Relaxed structures from a DFT study of the etch step *Hf + *NH2 + HCl(g) → *Hf-Cl + NH3(g) (HCl turning NH2 into NH3) on aminated monoclinic HfO2(001), with 3.8 bridging NH2 and 3.8 bridging OH per nm²

They can include metastable forms and reference structures, such as a clean host or a free molecule. Learned potentials proposed many of the starting structures, and made any amorphous part.

A slab (ClH25Hf32N8O64), relaxed in r2SCAN+rVV10 with the first 40 atoms held:
130
Lattice="10.179 0 0 0 10.3684 0 0 0 27.5" pbc="T T F"
H 9.373 1.047 6
H 4.284 1.05 6.001
H 4.287 6.232 6
H 9.374 6.232 6.001
H 3.098 2.048 6.49
H 8.188 2.046 6.488
H 3.101 7.231 6.486
H 8.187 7.23 6.488
N 3.767 1.36 6.815
N 8.857 1.359 6.814
N 3.769 6.543 6.813
N 8.856 6.543 6.815
O 4.429 3.962 7.258
O 9.518 3.962 7.258
O 4.428 9.146 7.258
O 9.518 9.146 7.258
H 0.518 0.019 7.366
H 5.608 0.019 7.365
H 0.519 5.203 7.365
H 5.607 5.203 7.37
O 1.145 0.739 7.639
O 6.234 0.739 7.64
O 1.146 5.925 7.638
O 6.234 5.923 7.642
Hf 2.993 4.974 8.156
Hf 8.082 4.974 8.157
Hf 2.992 10.159 8.157
Hf 8.082 10.158 8.157
Hf 5.071 2.413 8.383
Hf 10.161 2.412 8.382
Hf 5.071 7.597 8.383
Hf 10.16 7.596 8.383
O 1.775 3.385 8.637
O 6.864 3.384 8.637
O 1.775 8.568 8.637
O 6.864 8.569 8.637
O 3.574 1.24 9.471
O 8.664 1.239 9.47
O 3.574 6.424 9.47
O 8.663 6.423 9.471
O 4.038 3.898 9.775
O 9.128 3.898 9.776
O 4.037 9.082 9.775
O 9.128 9.081 9.775
O 0.786 1.683 10.323
O 5.872 1.691 10.328
O 0.785 6.869 10.324
O 5.871 6.875 10.329
Hf 2.463 2.776 10.657
Hf 7.554 2.776 10.657
Hf 2.464 7.958 10.656
Hf 7.553 7.96 10.658
Hf 4.698 0.223 11.109
Hf 9.787 0.224 11.11
Hf 4.699 5.406 11.111
Hf 9.786 5.41 11.111
O 1.314 4.295 11.376
O 6.41 4.299 11.37
O 1.311 9.47 11.38
O 6.411 9.485 11.369
O 3.128 1.333 12.043
O 8.216 1.332 12.047
O 3.128 6.516 12.047
O 8.217 6.517 12.047
O 3.623 3.84 12.33
O 8.715 3.84 12.334
O 3.621 9.023 12.33
O 8.715 9.024 12.336
O 0.345 0.88 13.004
O 5.428 0.868 13.016
O 5.429 6.05 13.016
O 0.347 6.071 13.014
Hf 2.053 4.949 13.27
Hf 7.149 4.951 13.271
Hf 2.056 10.135 13.268
Hf 7.144 10.132 13.271
Hf 4.29 2.405 13.719
Hf 9.373 2.398 13.722
Hf 4.286 7.584 13.72
Hf 9.379 7.593 13.732
O 0.884 3.473 14.041
O 5.984 3.469 14.035
O 5.982 8.643 14.025
O 0.872 8.69 14.082
O 2.712 1.28 14.603
O 7.795 1.278 14.613
O 2.701 6.467 14.614
O 7.808 6.463 14.611
O 3.184 3.94 14.897
O 8.279 3.939 14.906
O 3.187 9.123 14.896
O 8.272 9.126 14.905
O 10.059 1.79 15.745
O 4.957 1.827 15.756
O 4.954 6.999 15.751
O 10.054 7.006 15.772
Hf 1.677 2.751 15.983
Hf 6.767 2.762 15.989
Hf 1.692 7.93 16.002
Hf 6.763 7.936 15.982
Hf 3.756 0.21 16.217
Hf 8.827 0.21 16.238
Hf 3.752 5.387 16.228
Hf 8.843 5.395 16.235
O 0.523 4.44 16.694
O 5.614 4.454 16.692
O 5.618 9.642 16.662
O 0.514 9.638 16.821
H 1.169 0.015 16.995
H 1.143 5.154 17.001
H 6.237 5.173 16.987
H 6.236 10.355 16.976
O 2.296 1.199 17.121
O 7.401 1.223 17.138
O 2.315 6.394 17.138
O 7.396 6.4 17.132
N 3.022 8.99 17.539
N 2.983 3.803 17.551
N 8.069 3.82 17.562
N 8.041 8.993 17.551
H 3.715 8.301 17.808
H 3.654 3.114 17.872
H 8.734 3.131 17.892
H 8.671 8.279 17.895
H 2.468 4.104 18.371
H 7.55 4.131 18.376
H 2.551 9.258 18.397
H 7.535 9.321 18.367
H 0.364 9.318 18.513
Cl 0.38 9.112 19.822

A slab (ClH22Hf32N7O64), relaxed in r2SCAN+rVV10 with the first 40 atoms held:
126
Lattice="10.179 0 0 0 10.3684 0 0 0 27.5" pbc="T T F"
H 4.284 1.05 6.001
H 9.374 1.047 6
H 4.287 6.232 6
H 9.374 6.232 6.001
H 3.098 2.048 6.49
H 8.188 2.046 6.488
H 3.101 7.232 6.486
H 8.187 7.23 6.488
N 3.767 1.36 6.815
N 8.857 1.359 6.814
N 3.769 6.544 6.813
N 8.856 6.543 6.814
O 4.429 3.962 7.258
O 9.518 3.962 7.258
O 4.428 9.146 7.258
O 9.518 9.146 7.258
H 0.518 0.019 7.366
H 5.608 0.019 7.366
H 0.519 5.203 7.366
H 5.607 5.203 7.37
O 1.145 0.739 7.639
O 6.234 0.739 7.64
O 1.146 5.924 7.638
O 6.234 5.924 7.642
Hf 2.993 4.974 8.156
Hf 8.082 4.974 8.157
Hf 2.992 10.158 8.157
Hf 8.082 10.158 8.157
Hf 5.071 2.412 8.382
Hf 10.161 2.412 8.382
Hf 5.071 7.597 8.382
Hf 10.16 7.596 8.382
O 1.775 3.385 8.637
O 6.864 3.384 8.637
O 1.775 8.568 8.637
O 6.864 8.569 8.637
O 3.574 1.24 9.471
O 8.664 1.239 9.47
O 3.574 6.424 9.47
O 8.663 6.423 9.471
O 4.038 3.896 9.774
O 9.128 3.896 9.773
O 4.04 9.083 9.774
O 9.125 9.081 9.782
O 0.782 1.689 10.328
O 5.873 1.689 10.328
O 0.783 6.875 10.324
O 5.871 6.876 10.328
Hf 2.465 2.775 10.657
Hf 7.554 2.775 10.656
Hf 2.462 7.963 10.654
Hf 7.55 7.961 10.662
Hf 4.702 0.222 11.111
Hf 9.786 0.224 11.114
Hf 4.698 5.405 11.107
Hf 9.787 5.41 11.107
O 1.32 4.3 11.367
O 6.412 4.301 11.366
O 1.32 9.487 11.368
O 6.414 9.485 11.376
O 3.134 1.334 12.047
O 8.217 1.337 12.048
O 3.128 6.52 12.042
O 8.219 6.521 12.045
O 3.626 3.84 12.332
O 8.715 3.845 12.33
O 3.624 9.026 12.326
O 8.715 9.033 12.359
O 0.346 0.876 13.015
O 5.433 0.864 13.019
O 5.428 6.049 13.009
O 0.34 6.057 13.006
Hf 2.054 4.947 13.266
Hf 7.147 4.952 13.267
Hf 2.059 10.136 13.271
Hf 7.146 10.13 13.288
Hf 4.294 2.4 13.722
Hf 9.379 2.41 13.712
Hf 4.274 7.58 13.704
Hf 9.386 7.583 13.732
O 0.896 3.469 14.033
O 5.991 3.463 14.03
O 0.901 8.648 14.024
O 5.987 8.631 14.025
O 2.718 1.274 14.612
O 7.823 1.275 14.611
O 2.707 6.456 14.605
O 7.796 6.467 14.605
O 3.19 3.932 14.903
O 8.283 3.949 14.906
O 3.201 9.119 14.899
O 8.259 9.124 14.972
O 4.977 1.808 15.749
O 10.054 1.829 15.748
O 4.958 6.988 15.723
O 10.064 6.988 15.732
Hf 1.69 2.763 15.989
Hf 6.773 2.767 15.993
Hf 1.681 7.947 15.988
Hf 6.733 7.907 15.97
Hf 3.767 0.208 16.228
Hf 8.873 0.251 16.235
Hf 3.745 5.39 16.228
Hf 8.839 5.405 16.236
O 0.575 9.681 16.615
O 0.525 4.449 16.689
O 5.599 4.441 16.69
O 5.641 9.612 16.689
H 1.191 0.019 16.948
H 1.14 5.167 16.993
H 6.226 5.166 16.975
O 2.338 1.234 17.134
O 7.437 1.249 17.132
O 2.324 6.415 17.136
O 7.341 6.375 17.103
H 6.253 10.286 17.076
N 2.975 3.826 17.563
N 8.068 3.842 17.57
N 2.987 9.012 17.561
H 3.639 3.136 17.894
H 8.72 3.145 17.911
H 3.643 8.321 17.904
Cl 8.234 8.921 18.018
H 2.451 4.137 18.372
H 7.541 4.161 18.375
H 2.456 9.326 18.366

A slab (ClH22Hf32N7O64), relaxed in r2SCAN+rVV10 with the first 40 atoms held:
126
Lattice="10.179 0 0 0 10.3684 0 0 0 27.5" pbc="T T F"
H 4.28 1.05 6
H 9.37 1.05 6
H 4.29 6.23 6
H 9.37 6.23 6
H 3.1 2.05 6.49
H 8.19 2.05 6.49
H 3.1 7.23 6.49
H 8.19 7.23 6.49
N 3.77 1.36 6.82
N 8.86 1.36 6.81
N 3.77 6.54 6.81
N 8.86 6.54 6.81
O 4.43 3.96 7.26
O 9.52 3.96 7.26
O 4.43 9.15 7.26
O 9.52 9.15 7.26
H 0.52 0.02 7.37
H 5.61 0.02 7.37
H 0.52 5.2 7.37
H 5.61 5.2 7.37
O 1.15 0.74 7.64
O 6.23 0.74 7.64
O 1.15 5.92 7.64
O 6.23 5.92 7.64
Hf 2.99 4.97 8.16
Hf 8.08 4.97 8.16
Hf 2.99 10.16 8.16
Hf 8.08 10.16 8.16
Hf 5.07 2.41 8.38
Hf 10.16 2.41 8.38
Hf 5.07 7.6 8.38
Hf 10.16 7.6 8.38
O 1.78 3.38 8.64
O 6.86 3.38 8.64
O 1.77 8.57 8.64
O 6.86 8.57 8.64
O 3.57 1.24 9.47
O 8.66 1.24 9.47
O 3.57 6.42 9.47
O 8.66 6.42 9.47
O 4.039 3.895 9.777
O 9.123 3.894 9.783
O 4.035 9.078 9.775
O 9.125 9.08 9.773
O 0.781 1.688 10.324
O 5.87 1.687 10.328
O 0.778 6.873 10.328
O 5.869 6.873 10.328
Hf 2.461 2.777 10.655
Hf 7.547 2.775 10.663
Hf 2.462 7.956 10.658
Hf 7.551 7.957 10.657
Hf 4.696 0.219 11.108
Hf 9.786 0.224 11.108
Hf 4.7 5.405 11.11
Hf 9.784 5.407 11.114
O 1.317 4.3 11.369
O 6.412 4.299 11.377
O 1.318 9.482 11.368
O 6.409 9.481 11.368
O 3.126 1.332 12.043
O 8.217 1.334 12.045
O 3.132 6.516 12.047
O 8.215 6.518 12.049
O 3.621 3.84 12.328
O 3.623 9.022 12.333
O 8.713 9.026 12.33
O 8.712 3.846 12.361
O 0.339 0.871 13.007
O 5.426 0.863 13.01
O 5.431 6.046 13.02
O 0.343 6.059 13.015
Hf 2.056 4.949 13.272
Hf 7.144 4.944 13.289
Hf 2.053 10.129 13.267
Hf 7.144 10.133 13.268
Hf 4.272 2.394 13.706
Hf 9.383 2.396 13.733
Hf 4.291 7.581 13.723
Hf 9.377 7.592 13.714
O 5.985 3.444 14.027
O 0.898 3.461 14.026
O 5.989 8.645 14.032
O 0.894 8.651 14.035
O 2.705 1.27 14.606
O 7.794 1.28 14.606
O 2.715 6.456 14.613
O 7.821 6.457 14.611
O 3.198 3.932 14.901
O 3.188 9.115 14.904
O 8.281 9.131 14.907
O 8.256 3.938 14.973
O 4.955 1.803 15.724
O 10.062 1.801 15.732
O 10.052 7.01 15.749
O 4.974 6.99 15.75
Hf 6.731 2.721 15.972
Hf 1.678 2.761 15.989
Hf 1.688 7.945 15.99
Hf 6.77 7.949 15.994
Hf 3.742 0.203 16.229
Hf 8.836 0.219 16.237
Hf 3.765 5.39 16.229
Hf 8.871 5.433 16.236
O 0.572 4.495 16.617
O 5.638 4.426 16.691
O 0.522 9.631 16.691
O 5.596 9.623 16.69
H 1.189 5.201 16.95
H 1.137 10.349 16.994
H 6.223 10.348 16.975
O 2.321 1.228 17.136
O 7.338 1.188 17.103
H 6.251 5.101 17.076
O 2.335 6.416 17.135
O 7.434 6.43 17.133
N 2.985 3.826 17.563
N 2.973 9.008 17.564
N 8.065 9.023 17.571
H 3.641 3.134 17.905
H 3.637 8.318 17.895
H 8.717 8.326 17.912
Cl 8.231 3.733 18.019
H 2.454 4.139 18.368
H 2.449 9.319 18.374
H 7.538 9.342 18.376

A slab (ClH22Hf32N7O64), relaxed in r2SCAN+rVV10 with the first 40 atoms held:
126
Lattice="10.179 0 0 0 10.3684 0 0 0 27.5" pbc="T T F"
H 9.373 1.047 6
H 4.284 1.05 6.001
H 4.287 6.232 6
H 9.374 6.232 6.001
H 3.098 2.048 6.49
H 8.188 2.046 6.488
H 3.101 7.231 6.486
H 8.187 7.23 6.488
N 3.767 1.36 6.815
N 8.857 1.359 6.814
N 3.769 6.543 6.813
N 8.856 6.543 6.815
O 4.429 3.962 7.258
O 9.518 3.962 7.258
O 4.428 9.146 7.258
O 9.518 9.146 7.258
H 0.518 0.019 7.366
H 5.608 0.019 7.365
H 0.519 5.203 7.365
H 5.607 5.203 7.37
O 1.145 0.739 7.639
O 6.234 0.739 7.64
O 1.146 5.925 7.638
O 6.234 5.923 7.642
Hf 2.993 4.974 8.156
Hf 8.082 4.974 8.157
Hf 2.992 10.159 8.157
Hf 8.082 10.158 8.157
Hf 5.071 2.413 8.383
Hf 10.161 2.412 8.382
Hf 5.071 7.597 8.383
Hf 10.16 7.596 8.383
O 1.775 3.385 8.637
O 6.864 3.384 8.637
O 1.775 8.568 8.637
O 6.864 8.569 8.637
O 3.574 1.24 9.471
O 8.664 1.239 9.47
O 3.574 6.424 9.47
O 8.663 6.423 9.471
O 4.036 3.894 9.776
O 9.129 3.895 9.771
O 4.041 9.082 9.777
O 9.121 9.076 9.798
O 0.791 1.671 10.314
O 5.875 1.69 10.323
O 0.794 6.862 10.298
O 5.872 6.877 10.327
Hf 2.459 7.964 10.648
Hf 2.463 2.772 10.657
Hf 7.555 2.777 10.653
Hf 7.542 7.967 10.676
Hf 4.716 0.221 11.114
Hf 9.785 0.228 11.118
Hf 4.699 5.404 11.105
Hf 9.783 5.423 11.099
O 1.304 4.286 11.371
O 6.408 4.295 11.367
O 1.295 9.452 11.397
O 6.432 9.498 11.388
O 3.146 1.335 12.046
O 3.134 6.528 12.035
O 8.22 1.342 12.051
O 8.218 6.531 12.055
O 3.617 3.847 12.339
O 8.716 3.86 12.325
O 3.615 9.035 12.33
O 8.716 9.054 12.424
O 0.378 0.922 12.973
O 5.454 0.872 13.013
O 0.372 6.121 12.957
O 5.432 6.053 12.999
Hf 2.041 4.94 13.265
Hf 7.144 4.946 13.269
Hf 2.051 10.135 13.28
Hf 7.169 10.158 13.331
Hf 4.286 2.385 13.719
Hf 9.394 2.424 13.697
Hf 4.254 7.568 13.681
Hf 9.391 7.571 13.766
O 5.978 3.474 14.038
O 5.982 8.639 13.991
O 0.886 3.51 14.062
O 0.836 8.742 14.13
O 2.722 1.25 14.609
O 7.859 1.316 14.62
O 2.705 6.433 14.591
O 7.774 6.459 14.62
O 3.191 3.897 14.927
O 8.285 3.959 14.91
O 3.191 9.08 14.91
O 8.241 9.152 15.145
O 10.134 6.841 15.635
O 4.996 1.773 15.702
O 10.119 1.776 15.665
O 4.948 6.947 15.683
Hf 6.676 7.907 15.896
Hf 1.72 2.745 16.037
Hf 6.775 2.732 15.961
Hf 1.681 7.917 16.003
Hf 3.788 0.182 16.235
Hf 3.737 5.367 16.223
Hf 8.822 5.417 16.266
Hf 8.971 0.352 16.379
O 0.482 4.4 16.744
O 5.621 4.456 16.681
O 5.684 9.546 16.768
O 0.288 9.26 16.855
H 1.098 5.108 17.047
H 6.306 10.319 16.993
O 7.298 1.121 17.075
O 2.475 1.278 17.135
H 6.195 5.11 17.118
O 2.345 6.408 17.139
O 7.551 6.667 17.18
N 8.019 3.801 17.561
N 2.984 3.855 17.605
N 2.937 9.028 17.579
H 0.586 9.63 17.703
H 3.605 3.132 17.947
H 8.728 3.153 17.906
H 3.55 8.321 17.968
H 7.478 4.041 18.386
H 2.453 4.181 18.404
H 2.48 9.469 18.37
Cl 9.741 0.925 18.721
